Relaxed surfaces of Pa2BrClC2 (P4mm)

Miller indices refer to the conventional cell with roughly a = 4.0 Å, c = 7.7 Å. A slab's termination, or an adsorbate's site, needn't be the most stable one. Unless it was free, the lattice is the bulk crystal's, which may come from another functional.

A (213) slab (8 Br, 16 C, 8 Cl and 16 Pa atoms), relaxed in r2SCAN with the first 18 atoms held:
48
Lattice="8.8357 0 0 -1.7671 9.3123 0 0 0 26.538" pbc="T T F"
Cl 2.651 6.775 11.391
C 1.767 3.573 11.458
Pa 0 5.03 11.524
Pa 6.185 2.634 12.108
C 4.418 4.076 12.185
Br 3.534 0.726 12.355
Cl -0.884 7.781 12.843
C 7.069 4.579 12.911
Pa 5.301 6.036 12.977
Pa 2.651 3.64 13.561
C 0.884 5.082 13.637
Br 0 1.732 13.807
Cl 4.418 8.787 14.296
C 3.534 5.585 14.364
Pa 1.767 7.042 14.43
Pa 7.952 4.646 15.014
C 6.185 6.088 15.09
Br 5.301 2.738 15.26
C 6.123 0.974 7.923
Br 3.608 7.094 7.877
Pa 5.939 8.917 8.152
C -0.158 1.368 8.616
Cl 0.651 4.799 8.594
Pa 7.137 2.963 8.699
Pa 4.389 0.685 9.277
C 2.761 2.073 9.323
Br -0.067 8.148 9.318
Cl 6.208 5.75 9.751
C 5.32 2.588 10.01
Pa 3.498 4.036 10.087
Pa 0.969 1.609 10.571
C 7.962 3.033 10.753
Br 5.228 8.97 10.949
Cl 2.747 0.571 15.707
C -0.005 6.614 15.806
Pa 6.985 8.068 15.983
Pa 4.46 5.654 16.469
C 2.635 7.074 16.521
Br 1.759 3.782 16.86
Cl 8.073 1.354 17.235
C 5.193 7.607 17.225
Pa 3.562 9 17.237
Pa 0.836 6.71 17.862
C -0.717 8.276 17.933
Br 7.186 4.759 18.099
Pa 2.033 0.738 18.35
Cl 4.298 2.336 18.621
C 1.844 8.662 18.605

A (100) slab (4 Br, 8 C, 4 Cl and 8 Pa atoms), relaxed in r2SCAN with the first 12 atoms held:
24
Lattice="3.9515 0 0 0 7.656 0 0 0 29.3301" pbc="T T F"
Pa 0 0 11.701
C 1.976 1.161 11.701
Br 0 4.011 11.701
C 0 1.161 13.677
Pa 1.976 2.303 13.677
Cl 1.976 6.146 13.677
Pa 0 0 15.653
C 1.976 1.161 15.653
Br 0 4.011 15.653
C 0 1.161 17.629
Pa 1.976 2.303 17.629
Cl 1.976 6.146 17.629
C 1.976 0.686 7.787
Br 0 4.037 7.803
Pa 0 7.375 8.004
Pa 1.976 2.216 9.578
C 0 1.106 9.693
Cl 1.976 6.077 9.879
Br 0 4.059 19.501
C 1.976 1.227 19.639
Pa 0 0.071 19.742
Pa 1.976 2.524 21.371
Cl 1.976 6.165 21.354
C 0 1.581 21.555
